Relaxed point defects in TeS2Se2Mg5 (I-4m2)

Each is one defect in a periodic cell, named by the atoms that it adds and removes. Nearby atoms may have rearranged, and its site needn't be the most stable one. Unless it was free, the lattice is the bulk crystal's, which may come from another functional.

One interstitial Se atom (Mg45S18Se19Te9, charge -1, atomic moments summing to 0.6 μB), loosely relaxed in r2SCAN+rVV10:
91
Lattice="12.5968 0 0 0 12.5968 0 6.2984 6.2984 14.6655" pbc="T T T"
Te 12.59 8.408 0.045
Te 4.201 8.408 0.051
Mg 4.201 2.11 1.747
Mg 12.597 2.108 1.747
Mg 4.137 6.235 1.742
Mg 12.651 6.235 1.738
Mg 4.138 10.584 1.74
Mg 12.651 10.583 1.738
Mg 8.397 2.114 1.775
Mg 8.393 6.153 1.874
Mg 8.393 10.672 1.874
Se 8.39 8.411 2.802
S 2.101 2.11 3.079
S 6.287 2.11 3.077
S 10.509 2.11 3.074
S 6.1 6.067 3.109
S 10.686 6.069 3.105
S 2.095 6.285 3.109
S 2.096 10.531 3.108
S 6.1 10.748 3.11
S 10.687 10.747 3.107
Mg 6.301 8.406 4.24
Mg 10.483 8.407 4.235
Mg 2.097 4.194 4.425
Mg 2.095 8.408 4.393
Mg 2.098 12.622 4.425
Mg 6.228 4.12 4.477
Mg 10.564 4.122 4.473
Mg 6.227 12.695 4.477
Mg 10.565 12.694 4.474
Se 4.223 8.407 5.826
Se 12.562 8.408 5.822
Se 8.397 4.183 5.872
Se 8.397 12.629 5.872
Se 4.148 4.165 5.957
Se 12.642 4.166 5.955
Se 8.397 8.404 5.971
Se 4.148 12.651 5.958
Se 12.643 12.651 5.956
Mg 4.194 6.325 7.324
Mg 8.397 6.29 7.34
Mg 12.599 6.327 7.322
Mg 4.194 10.49 7.324
Mg 8.397 10.519 7.338
Mg 12.599 10.489 7.321
Mg 8.398 14.704 7.357
Mg 4.163 14.707 7.453
Mg 12.63 14.707 7.45
Se 6.289 6.295 8.806
Se 10.505 6.294 8.806
Se 14.694 6.312 8.817
Se 6.29 10.519 8.805
Se 10.505 10.519 8.804
Se 14.694 10.503 8.817
Se 6.311 14.706 8.847
Se 10.485 14.706 8.847
Se 14.694 14.707 8.945
Mg 6.285 8.407 10.237
Mg 10.507 8.408 10.237
Mg 14.694 8.408 10.274
Mg 6.312 12.595 10.281
Mg 10.484 12.595 10.282
Mg 14.695 12.576 10.337
Mg 6.312 16.817 10.283
Mg 10.484 16.816 10.284
Mg 14.695 16.838 10.337
S 8.396 8.409 11.514
S 12.592 8.409 11.573
S 16.796 8.409 11.572
S 8.398 12.62 11.601
S 12.566 12.58 11.59
S 16.826 12.579 11.587
S 8.398 16.794 11.603
S 12.566 16.835 11.591
S 16.825 16.836 11.588
Mg 8.398 6.334 12.851
Mg 12.585 6.325 12.915
Mg 16.805 6.324 12.915
Mg 8.398 10.484 12.852
Mg 12.585 10.493 12.914
Mg 16.805 10.494 12.912
Mg 12.53 14.707 12.872
Mg 16.857 14.707 12.866
Mg 8.398 14.707 12.965
Te 14.694 14.721 14.458
Te 6.332 6.343 14.612
Te 10.464 6.342 14.614
Te 14.694 6.334 14.649
Te 6.328 10.474 14.614
Te 10.466 10.477 14.617
Te 14.694 10.494 14.649

One interstitial Te atom (Mg45S18Se18Te10, charge -2), loosely relaxed in r2SCAN+rVV10:
91
Lattice="12.5968 0 0 0 12.5968 0 6.2984 6.2984 14.6655" pbc="T T T"
Te 4.191 8.401 0
Te 12.519 8.432 0.144
Te 8.443 12.543 0.093
Te 12.568 12.545 0.068
Te 8.495 8.439 0.167
Mg 4.179 6.141 1.546
Mg 12.595 2.175 1.649
Mg 4.198 2.105 1.725
Mg 8.411 2.174 1.663
Mg 8.452 6.214 1.744
Mg 12.537 6.205 1.723
Mg 4.167 10.558 1.664
Mg 8.448 10.502 1.928
Mg 12.521 10.503 1.895
S 2.139 6.184 2.901
S 6.231 6.184 2.877
S 2.089 2.091 3.015
S 6.31 2.122 3.012
S 10.507 2.133 3.027
S 2.125 10.526 3.03
S 6.222 10.552 3.014
S 10.503 6.307 3.141
S 10.497 10.498 3.274
Mg 2.264 8.305 4.109
Mg 6.053 8.316 4.056
Mg 2.094 4.183 4.319
Mg 6.324 4.209 4.33
Mg 2.103 12.621 4.332
Mg 6.255 12.65 4.312
Mg 10.504 4.202 4.384
Mg 10.495 12.657 4.427
Mg 10.483 8.462 4.78
Se 8.007 8.217 5.507
Se 12.927 8.181 5.598
Se 12.624 4.143 5.824
Se 4.206 4.208 5.756
Se 8.396 4.213 5.837
Se 4.18 8.434 5.773
Se 4.186 12.613 5.821
Se 12.647 12.613 5.826
Se 8.318 12.667 5.79
Mg 8.033 10.393 6.957
Mg 12.857 10.353 7.047
Mg 4.231 6.313 7.211
Mg 12.637 6.278 7.285
Mg 8.462 6.407 7.277
Mg 4.161 10.509 7.313
Mg 4.201 14.739 7.253
Mg 8.381 14.726 7.323
Mg 12.621 14.678 7.337
Te 10.419 9.497 7.607
Se 6.302 6.291 8.707
Se 14.77 6.264 8.728
Se 6.263 14.752 8.749
Se 10.543 6.02 8.773
Se 6.249 10.531 8.797
Se 14.693 10.515 8.83
Se 10.499 14.623 8.778
Se 14.741 14.736 8.755
Mg 10.522 8.196 10.212
Mg 14.744 8.334 10.236
Mg 6.276 8.357 10.216
Mg 6.299 16.835 10.24
Mg 6.277 12.681 10.254
Mg 14.726 12.675 10.274
Mg 10.513 16.672 10.328
Mg 14.72 16.811 10.258
Mg 10.519 12.981 10.705
Se 10.565 10.604 10.777
S 8.289 8.167 11.518
S 12.746 8.146 11.551
S 16.813 8.378 11.574
S 16.806 12.634 11.589
S 8.373 16.792 11.589
S 12.643 16.787 11.603
S 16.809 16.804 11.6
S 8.205 12.897 11.688
S 12.823 12.922 11.727
Mg 8.663 10.496 12.502
Mg 12.405 10.499 12.544
Mg 8.33 6.25 12.939
Mg 16.797 6.314 12.936
Mg 16.819 10.499 12.91
Mg 16.799 14.703 12.944
Mg 12.683 6.233 12.967
Mg 8.268 14.843 13.062
Mg 12.735 14.86 13.099
Te 6.439 10.51 14.494
Te 14.605 10.512 14.507
Te 10.496 6.316 14.603
Te 10.509 10.364 14.575

One interstitial Te atom (Mg45S18Se18Te10, charge -1, atomic moments summing to 0.6 μB), loosely relaxed in r2SCAN+rVV10:
91
Lattice="12.5968 0 0 0 12.5968 0 6.2984 6.2984 14.6655" pbc="T T T"
Te 8.484 8.438 0.132
Te 12.519 8.437 0.124
Te 8.444 12.549 0.057
Te 12.558 12.545 0.052
Mg 4.2 6.199 1.62
Mg 4.201 2.123 1.67
Mg 8.403 2.152 1.656
Mg 12.596 2.151 1.651
Mg 8.406 6.199 1.672
Mg 12.595 6.2 1.669
Mg 4.198 10.507 1.718
Mg 8.432 10.516 1.867
Mg 12.563 10.513 1.86
S 2.102 2.108 2.982
S 6.299 2.109 2.984
S 10.501 2.118 3.001
S 2.126 6.224 2.953
S 6.276 6.224 2.953
S 10.501 6.228 3.013
S 2.126 10.502 3.061
S 6.27 10.502 3.063
S 10.5 10.506 3.195
Mg 2.184 8.318 4.221
Mg 6.209 8.317 4.221
Mg 2.094 4.177 4.313
Mg 6.308 4.178 4.313
Mg 2.136 12.639 4.297
Mg 6.256 12.64 4.298
Mg 10.5 4.173 4.356
Mg 10.498 8.329 4.368
Mg 10.498 12.651 4.385
Se 8.272 8.261 5.651
Se 12.72 8.263 5.655
Se 4.201 4.191 5.751
Se 8.392 4.168 5.802
Se 12.607 4.169 5.802
Se 4.196 8.407 5.799
Se 4.196 12.592 5.815
Se 8.335 12.66 5.759
Se 12.656 12.66 5.763
Mg 8.102 10.456 7.02
Mg 12.876 10.456 7.026
Mg 4.202 6.277 7.228
Mg 4.201 14.718 7.244
Mg 8.399 6.274 7.282
Mg 12.601 6.274 7.282
Mg 4.193 10.499 7.323
Mg 8.381 14.696 7.315
Mg 12.619 14.698 7.315
Te 10.487 9.914 8.075
Se 10.5 6.106 8.747
Se 6.275 6.263 8.714
Se 14.726 6.263 8.714
Se 6.267 14.735 8.734
Se 14.733 14.736 8.735
Se 6.279 10.513 8.808
Se 14.705 10.513 8.812
Se 10.5 14.632 8.767
Mg 6.274 8.332 10.217
Mg 14.727 8.331 10.218
Mg 6.272 12.678 10.248
Mg 14.728 12.679 10.249
Mg 6.289 16.803 10.244
Mg 14.708 16.804 10.245
Mg 10.499 16.709 10.278
Mg 10.504 8.133 10.358
Mg 10.506 13.015 10.713
Se 10.514 10.607 10.895
S 16.799 8.366 11.55
S 8.267 8.156 11.564
S 12.74 8.152 11.57
S 16.799 12.625 11.573
S 8.379 16.792 11.568
S 12.619 16.792 11.57
S 16.797 16.791 11.585
S 8.192 12.895 11.692
S 12.816 12.901 11.701
Mg 8.546 10.497 12.584
Mg 12.475 10.497 12.59
Mg 16.798 6.301 12.91
Mg 16.807 10.489 12.868
Mg 16.797 14.693 12.928
Mg 8.338 6.216 12.964
Mg 12.669 6.213 12.967
Mg 8.279 14.853 13.057
Mg 12.723 14.858 13.065
Te 6.403 10.48 14.49
Te 14.615 10.478 14.491
Te 10.509 10.443 14.575
Te 10.503 18.875 14.636
Te 10.499 14.701 14.658

S in place of one Mg atom (Mg44S19Se18Te9, charge +2), loosely relaxed in r2SCAN+rVV10:
90
Lattice="12.5968 0 0 0 12.5968 0 6.2984 6.2984 14.6655" pbc="T T T"
Te 4.177 4.217 0.004
Te 4.204 8.397 0.007
Te 8.395 8.395 0.004
Te 12.597 8.397 0.027
Te 4.18 12.578 0.006
Te 12.581 0.073 0.065
Te 12.579 4.122 0.061
S 12.542 2.099 1.47
Mg 4.274 2.099 1.733
Mg 8.299 2.097 1.701
Mg 4.215 6.32 1.775
Mg 8.384 6.32 1.773
Mg 4.215 10.475 1.775
Mg 8.385 10.471 1.774
Mg 12.605 6.375 1.924
Mg 12.606 10.418 1.926
S 10.383 2.099 3.029
S 2.244 2.099 3.087
S 6.302 2.098 3.088
S 2.123 6.303 3.106
S 6.301 6.295 3.086
S 10.484 6.307 3.095
S 2.124 10.49 3.106
S 6.301 10.496 3.086
S 10.484 10.487 3.097
Mg 2.112 4.194 4.409
Mg 6.303 4.199 4.4
Mg 10.511 4.21 4.4
Mg 6.301 8.396 4.404
Mg 10.484 8.397 4.447
Mg 2.112 12.6 4.408
Mg 6.302 12.593 4.399
Mg 10.51 12.586 4.399
Mg 2.121 8.397 4.451
Se 8.413 4.179 5.841
Se 8.412 12.614 5.84
Se 12.602 12.615 5.85
Se 4.207 4.187 5.857
Se 12.602 4.179 5.851
Se 4.216 8.396 5.879
Se 8.389 8.396 5.875
Se 12.598 8.397 5.876
Se 4.206 12.606 5.856
Mg 4.197 6.285 7.326
Mg 8.413 6.281 7.317
Mg 12.6 6.278 7.336
Mg 4.197 10.508 7.325
Mg 8.413 10.512 7.315
Mg 12.601 10.516 7.335
Mg 4.205 14.694 7.336
Mg 8.407 14.695 7.334
Mg 12.599 14.695 7.362
Se 6.307 6.273 8.783
Se 10.497 6.281 8.812
Se 14.702 6.282 8.814
Se 6.308 10.518 8.782
Se 10.497 10.51 8.811
Se 14.702 10.51 8.813
Se 6.308 14.694 8.805
Se 10.488 14.693 8.83
Se 14.712 14.693 8.824
Mg 6.304 8.396 10.173
Mg 10.531 8.396 10.229
Mg 14.661 8.396 10.231
Mg 6.303 12.6 10.247
Mg 6.303 16.789 10.248
Mg 10.495 12.599 10.283
Mg 14.695 12.601 10.28
Mg 10.496 16.788 10.283
Mg 14.696 16.786 10.279
S 8.384 8.394 11.54
S 16.813 8.396 11.535
S 12.595 8.396 11.601
S 8.368 12.589 11.621
S 12.595 12.6 11.593
S 16.826 12.595 11.61
S 8.369 16.801 11.621
S 12.597 16.791 11.593
S 16.825 16.795 11.61
Mg 8.516 6.329 12.809
Mg 16.679 6.322 12.794
Mg 8.514 10.462 12.805
Mg 16.677 10.47 12.791
Mg 12.59 6.284 12.893
Mg 12.589 10.509 12.89
Mg 8.419 14.695 12.928
Mg 12.597 14.695 12.909
Mg 16.778 14.695 12.925
Te 14.71 10.52 14.659
Te 14.711 18.866 14.66

S in place of one Mg atom (Mg44S19Se18Te9, charge -2), loosely relaxed in r2SCAN+rVV10:
90
Lattice="12.5968 0 0 0 12.5968 0 6.2984 6.2984 14.6655" pbc="T T T"
Te 12.594 0.381 0.047
Te 4.162 8.347 0.019
Te 8.423 8.348 0.017
Te 12.592 9.071 0.181
Mg 4.17 6.238 1.742
Mg 8.413 6.24 1.742
Mg 4.174 2.063 1.76
Mg 8.422 2.06 1.761
Mg 4.174 10.485 1.76
Mg 8.413 10.486 1.758
Mg 12.592 11.065 1.998
Mg 12.591 6.831 2.123
S 6.297 2.049 3.059
S 2.202 2.107 3.092
S 10.396 2.108 3.091
S 6.292 6.233 3.065
S 6.293 10.447 3.086
S 2.157 6.373 3.192
S 10.429 6.374 3.19
S 2.148 10.585 3.188
S 10.44 10.584 3.187
Mg 2.11 4.136 4.34
Mg 10.481 4.137 4.338
Mg 6.295 4.13 4.392
Mg 6.293 8.337 4.382
Mg 6.296 12.567 4.396
Mg 2.174 12.735 4.432
Mg 10.414 12.735 4.431
Mg 2.16 8.476 4.467
Mg 10.423 8.476 4.467
Se 12.593 4.178 5.808
Se 12.59 8.361 5.841
Se 12.591 12.591 5.836
Se 4.204 4.175 5.875
Se 8.386 4.174 5.874
Se 4.244 8.359 5.926
Se 8.341 8.359 5.928
Se 4.245 12.548 5.94
Se 8.345 12.549 5.942
Mg 12.591 6.228 7.299
Mg 12.591 10.483 7.272
Mg 12.591 14.696 7.285
Mg 4.208 6.234 7.38
Mg 8.382 6.233 7.378
Mg 4.222 10.45 7.401
Mg 8.368 10.451 7.4
Mg 4.209 14.677 7.352
Mg 8.377 14.678 7.354
Se 10.516 6.186 8.802
Se 14.667 6.184 8.801
Se 10.528 10.403 8.779
Se 14.656 10.403 8.777
Se 6.293 14.628 8.837
Se 14.672 14.649 8.78
Se 10.511 14.65 8.782
Se 6.296 6.171 8.863
Se 6.295 10.358 8.889
Mg 10.541 12.527 10.217
Mg 14.643 12.527 10.216
Mg 10.531 8.294 10.254
Mg 14.653 8.293 10.253
Mg 6.294 12.503 10.276
Mg 10.461 16.699 10.328
Mg 14.72 16.698 10.327
Mg 6.295 8.251 10.373
Mg 6.294 16.679 10.365
S 8.468 8.193 11.526
S 16.716 8.193 11.524
S 8.46 12.466 11.464
S 16.724 12.465 11.463
S 12.592 8.338 11.605
S 12.592 12.539 11.594
S 12.59 16.714 11.603
S 8.389 16.603 11.661
S 16.794 16.6 11.658
Mg 8.285 10.316 12.838
Mg 16.9 10.314 12.839
Mg 12.59 6.224 12.925
Mg 8.302 6.135 12.984
Mg 16.881 6.133 12.981
Mg 12.59 10.444 12.96
Mg 8.245 14.417 13.048
Mg 16.937 14.416 13.047
Mg 12.59 14.625 12.95
S 6.295 9.744 14.051
Te 6.295 12.266 14.318
Te 14.776 10.45 14.63
Te 10.406 10.451 14.627
Te 10.488 18.843 14.654
Te 14.69 18.842 14.651

S in place of one Mg atom (Mg44S19Se18Te9, charge -4), loosely relaxed in r2SCAN+rVV10:
90
Lattice="12.5968 0 0 0 12.5968 0 6.2984 6.2984 14.6655" pbc="T T T"
Te 0.038 8.402 0.018
Te 4.224 4.291 0.054
Te 4.12 8.377 0.089
Te 4.242 12.438 0.079
Mg 4.224 2.071 1.649
Mg 8.513 6.238 1.622
Mg 12.593 2.1 1.675
Mg 8.327 2.159 1.667
Mg 12.605 6.241 1.719
Mg 8.507 10.622 1.65
Mg 12.652 10.539 1.752
Mg 4.355 6.599 2.276
Mg 4.395 10.035 2.364
S 6.574 5.761 2.786
S 6.584 10.884 2.918
S 2.084 2.079 3.013
S 10.474 2.119 2.994
S 10.531 6.283 3.031
S 10.554 10.542 3.035
S 6.295 2.074 3.051
S 1.954 6.17 3.101
S 2.01 10.564 3.14
S 4.598 8.275 3.958
Mg 10.483 4.203 4.348
Mg 10.493 12.625 4.348
Mg 2.075 4.143 4.362
Mg 6.368 4.114 4.387
Mg 10.362 8.413 4.384
Mg 2.101 12.617 4.373
Mg 6.38 12.65 4.39
Mg 2.313 8.356 4.501
Se 8.251 8.403 5.74
Se 4.205 4.174 5.839
Se 12.502 8.391 5.793
Se 12.57 4.143 5.854
Se 8.453 4.162 5.903
Se 4.221 12.641 5.859
Se 12.586 12.645 5.853
Se 8.467 12.651 5.911
Se 3.274 8.432 7.054
Mg 8.432 6.393 7.201
Mg 8.433 10.415 7.202
Mg 12.622 6.3 7.283
Mg 12.64 10.484 7.283
Mg 4.151 6.178 7.439
Mg 4.195 14.714 7.352
Mg 8.462 14.708 7.384
Mg 12.61 14.693 7.378
Mg 4.144 10.673 7.498
Se 6.366 6.247 8.763
Se 10.495 6.287 8.768
Se 10.503 10.513 8.766
Se 6.376 10.564 8.786
Se 6.323 14.712 8.812
Se 14.566 5.965 8.922
Se 10.533 14.702 8.88
Se 14.707 14.706 8.864
Se 14.554 10.846 8.962
Mg 14.87 8.4 9.693
Mg 6.396 8.396 10.146
Mg 10.561 8.401 10.221
Mg 6.358 12.617 10.275
Mg 10.515 12.571 10.29
Mg 6.349 16.809 10.276
Mg 10.515 16.832 10.297
Mg 14.63 12.76 10.5
Mg 14.633 16.668 10.483
S 16.84 8.394 11.317
S 12.681 8.402 11.436
S 8.457 8.392 11.548
S 8.421 12.601 11.599
S 16.859 12.654 11.579
S 8.417 16.806 11.601
S 16.851 16.778 11.586
S 12.516 12.653 11.709
S 12.524 16.772 11.706
Mg 16.827 6.383 12.746
Mg 16.834 10.43 12.699
Mg 12.55 6.391 12.902
Mg 12.553 10.427 12.883
Mg 8.5 10.472 12.936
Mg 8.456 14.703 12.938
Mg 16.862 14.714 12.95
Mg 8.517 6.325 12.962
Mg 12.474 14.713 13.077
Te 14.773 6.39 14.497
Te 6.279 10.476 14.542
Te 14.788 10.473 14.45
Te 6.291 6.302 14.567
Te 14.727 14.737 14.623

S in place of one Mg atom (Mg44S19Se18Te9, charge -1, atomic moments summing to 0.6 μB), loosely relaxed in r2SCAN+rVV10:
90
Lattice="12.5968 0 0 0 12.5968 0 6.2984 6.2984 14.6655" pbc="T T T"
Te 4.184 8.357 0.039
Te 8.396 8.356 0.038
Te 12.589 8.683 0.116
Mg 4.183 2.069 1.784
Mg 8.408 2.068 1.782
Mg 4.181 6.235 1.764
Mg 8.405 6.234 1.764
Mg 4.198 10.497 1.756
Mg 8.392 10.496 1.757
Mg 12.594 10.799 1.939
Mg 12.592 6.632 2.29
S 2.163 2.101 3.041
S 10.428 2.101 3.039
S 6.296 2.057 3.077
S 6.293 6.246 3.085
S 6.294 10.468 3.09
S 2.134 10.55 3.135
S 10.456 10.551 3.135
S 2.196 6.352 3.253
S 10.391 6.352 3.251
Mg 2.12 4.089 4.364
Mg 6.295 4.138 4.408
Mg 10.468 4.089 4.363
Mg 6.294 8.357 4.391
Mg 6.295 12.578 4.413
Mg 2.137 12.724 4.382
Mg 10.451 12.725 4.381
Mg 2.175 8.482 4.489
Mg 10.412 8.481 4.487
Se 12.591 4.157 5.818
Se 12.591 8.393 5.84
Se 12.591 12.596 5.821
Se 4.205 4.166 5.888
Se 8.383 4.166 5.889
Se 4.252 8.394 5.94
Se 8.336 8.394 5.939
Se 4.212 12.563 5.903
Se 8.376 12.564 5.903
Mg 12.592 6.24 7.269
Mg 12.591 10.519 7.291
Mg 12.592 14.673 7.308
Mg 4.199 6.251 7.358
Mg 8.389 6.251 7.358
Mg 4.217 10.494 7.398
Mg 8.371 10.495 7.396
Mg 4.204 14.667 7.354
Mg 8.384 14.667 7.355
Se 6.294 6.222 8.838
Se 10.523 6.222 8.78
Se 14.661 6.223 8.78
Se 10.519 10.464 8.793
Se 14.664 10.465 8.792
Se 6.294 14.645 8.84
Se 10.504 14.644 8.806
Se 14.681 14.643 8.805
Se 6.295 10.448 8.886
Mg 10.551 8.338 10.217
Mg 14.633 8.34 10.217
Mg 6.294 8.317 10.311
Mg 10.503 12.549 10.285
Mg 14.679 12.548 10.285
Mg 6.293 12.559 10.317
Mg 6.293 16.73 10.31
Mg 10.496 16.732 10.278
Mg 14.685 16.732 10.277
S 8.472 8.29 11.48
S 16.712 8.292 11.478
S 12.592 8.355 11.594
S 8.413 12.517 11.588
S 16.77 12.517 11.588
S 12.591 12.555 11.616
S 8.402 16.699 11.606
S 12.591 16.734 11.601
S 16.778 16.7 11.605
Mg 8.422 6.241 12.865
Mg 12.592 6.247 12.91
Mg 16.763 6.243 12.863
Mg 8.274 10.325 12.934
Mg 16.914 10.325 12.934
Mg 12.588 14.646 12.946
Mg 12.593 10.45 12.951
Mg 8.379 14.597 12.959
Mg 16.798 14.598 12.958
S 6.296 9.286 14.053
Te 6.294 6.455 14.598
Te 10.433 10.449 14.647
Te 14.756 10.449 14.647
Te 6.294 11.725 14.605
Te 14.692 18.862 14.649
Te 10.491 18.865 14.651

S in place of one Mg atom (Mg44S19Se18Te9, charge -3, atomic moments summing to 0.6 μB), relaxed in r2SCAN+rVV10:
90
Lattice="12.5968 0 0 0 12.5968 0 6.2984 6.2984 14.6655" pbc="T T T"
Te 4.193 8.384 0.043
Te 4.189 4.291 0.098
Te 4.197 12.466 0.122
Mg 4.234 2.088 1.723
Mg 8.346 2.119 1.72
Mg 12.604 2.101 1.723
Mg 8.476 6.239 1.669
Mg 12.556 6.257 1.693
Mg 12.573 10.538 1.709
Mg 8.476 10.575 1.683
Mg 4.314 6.495 2.155
Mg 4.336 10.249 2.179
S 6.529 5.815 2.853
S 6.541 10.918 2.914
S 10.489 2.105 3.04
S 1.942 6.156 3.044
S 10.519 6.28 3.049
S 2.092 2.093 3.063
S 6.306 2.089 3.096
S 10.528 10.524 3.055
S 1.964 10.616 3.058
S 4.582 8.357 3.727
Mg 2.195 8.382 4.221
Mg 6.373 4.13 4.424
Mg 2.08 4.169 4.393
Mg 10.488 4.203 4.374
Mg 10.365 8.401 4.4
Mg 2.089 12.615 4.397
Mg 10.492 12.603 4.378
Mg 6.379 12.654 4.429
Se 8.248 8.398 5.745
Se 12.553 8.396 5.753
Se 4.204 4.194 5.872
Se 8.461 4.168 5.933
Se 12.583 4.17 5.884
Se 4.208 12.618 5.882
Se 8.467 12.633 5.941
Se 12.589 12.624 5.887
Se 3.73 8.411 6.339
Mg 8.432 6.401 7.225
Mg 8.435 10.396 7.227
Mg 12.619 6.342 7.271
Mg 12.626 10.45 7.273
Mg 4.204 14.707 7.349
Mg 4.203 6.24 7.423
Mg 4.205 10.575 7.436
Mg 8.463 14.701 7.401
Mg 12.599 14.697 7.375
Se 6.368 6.272 8.801
Se 10.517 6.306 8.779
Se 6.373 10.529 8.81
Se 10.522 10.488 8.781
Se 6.322 14.706 8.826
Se 14.64 6.238 8.877
Se 14.641 10.565 8.886
Se 10.538 14.699 8.894
Se 14.703 14.703 8.851
Mg 6.376 8.397 10.21
Mg 10.524 8.396 10.251
Mg 14.657 8.398 10.254
Mg 6.356 12.602 10.279
Mg 10.522 12.559 10.29
Mg 14.661 12.626 10.35
Mg 6.353 16.807 10.285
Mg 10.521 16.838 10.293
Mg 14.661 16.782 10.351
S 16.838 8.395 11.439
S 16.831 12.615 11.548
S 8.443 8.392 11.587
S 12.572 8.397 11.618
S 8.43 12.592 11.603
S 12.576 12.604 11.645
S 8.43 16.81 11.607
S 12.576 16.8 11.647
S 16.828 16.797 11.553
Mg 16.829 6.344 12.804
Mg 16.835 10.461 12.781
Mg 8.482 10.483 12.95
Mg 8.471 14.7 12.939
Mg 16.821 14.704 12.894
Mg 8.49 6.312 12.97
Mg 12.538 6.31 12.998
Mg 12.543 10.493 12.987
Mg 12.55 14.701 12.992
Te 14.774 6.36 14.546
Te 14.783 10.456 14.524
Te 6.287 6.321 14.59
Te 6.285 10.47 14.578
Te 6.315 14.701 14.637
Te 14.739 14.709 14.63

Se in place of one Mg atom (Mg44S18Se19Te9, charge +2), loosely relaxed in r2SCAN+rVV10:
90
Lattice="12.5968 0 0 0 12.5968 0 6.2984 6.2984 14.6655" pbc="T T T"
Te 12.587 4.207 0.039
Te 4.19 12.573 -0.001
Te 12.592 12.583 0.04
Se 12.584 2.096 1.649
Mg 4.31 2.099 1.69
Mg 8.281 2.095 1.677
Mg 4.22 6.32 1.763
Mg 8.381 6.319 1.763
Mg 4.221 10.472 1.764
Mg 8.382 10.471 1.764
Mg 12.602 6.395 1.906
Mg 12.603 10.396 1.907
S 10.375 2.098 3.042
S 2.238 2.098 3.064
S 6.302 2.098 3.096
S 2.123 6.312 3.094
S 6.301 6.298 3.084
S 10.483 6.314 3.091
S 2.123 10.481 3.095
S 6.302 10.494 3.085
S 10.483 10.48 3.091
Mg 2.111 4.231 4.417
Mg 6.303 4.207 4.398
Mg 10.499 4.238 4.415
Mg 2.125 8.396 4.448
Mg 6.301 8.396 4.404
Mg 10.479 8.397 4.447
Mg 2.112 12.562 4.416
Mg 6.303 12.586 4.398
Mg 10.499 12.556 4.414
Se 8.406 4.183 5.848
Se 12.6 4.179 5.845
Se 8.407 12.611 5.847
Se 12.601 12.615 5.845
Se 4.203 4.184 5.853
Se 4.217 8.397 5.879
Se 8.387 8.397 5.878
Se 12.599 8.397 5.867
Se 4.203 12.609 5.852
Mg 4.197 6.287 7.329
Mg 8.407 6.286 7.326
Mg 12.6 6.285 7.336
Mg 4.197 10.507 7.328
Mg 8.408 10.508 7.325
Mg 12.601 10.509 7.335
Mg 4.202 14.694 7.341
Mg 8.405 14.695 7.339
Mg 12.599 14.695 7.363
Se 6.303 6.279 8.788
Se 10.498 6.286 8.808
Se 14.7 6.286 8.809
Se 6.304 10.514 8.787
Se 10.499 10.506 8.807
Se 14.701 10.505 8.809
Se 6.304 14.695 8.806
Se 10.49 14.692 8.825
Se 14.709 14.694 8.824
Mg 6.301 8.396 10.193
Mg 10.524 8.397 10.24
Mg 14.669 8.396 10.24
Mg 6.301 12.598 10.25
Mg 10.499 12.595 10.278
Mg 14.693 12.596 10.278
Mg 6.301 16.792 10.251
Mg 10.5 16.792 10.277
Mg 14.694 16.792 10.277
S 8.382 8.397 11.554
S 12.596 8.397 11.598
S 16.812 8.397 11.551
S 8.375 12.588 11.609
S 12.596 12.598 11.589
S 16.82 12.59 11.605
S 8.376 16.803 11.608
S 12.597 16.793 11.589
S 16.819 16.801 11.604
Mg 8.505 6.323 12.824
Mg 16.689 6.32 12.818
Mg 8.501 10.471 12.824
Mg 16.685 10.473 12.816
Mg 12.595 6.287 12.893
Mg 12.593 10.507 12.893
Mg 8.429 14.696 12.907
Mg 12.598 14.695 12.903
Mg 16.77 14.696 12.908
Te 10.486 10.519 14.661
Te 14.701 10.517 14.659
Te 6.302 14.693 14.662
Te 10.502 14.695 14.663
Te 14.695 14.693 14.663
Te 14.703 18.866 14.658
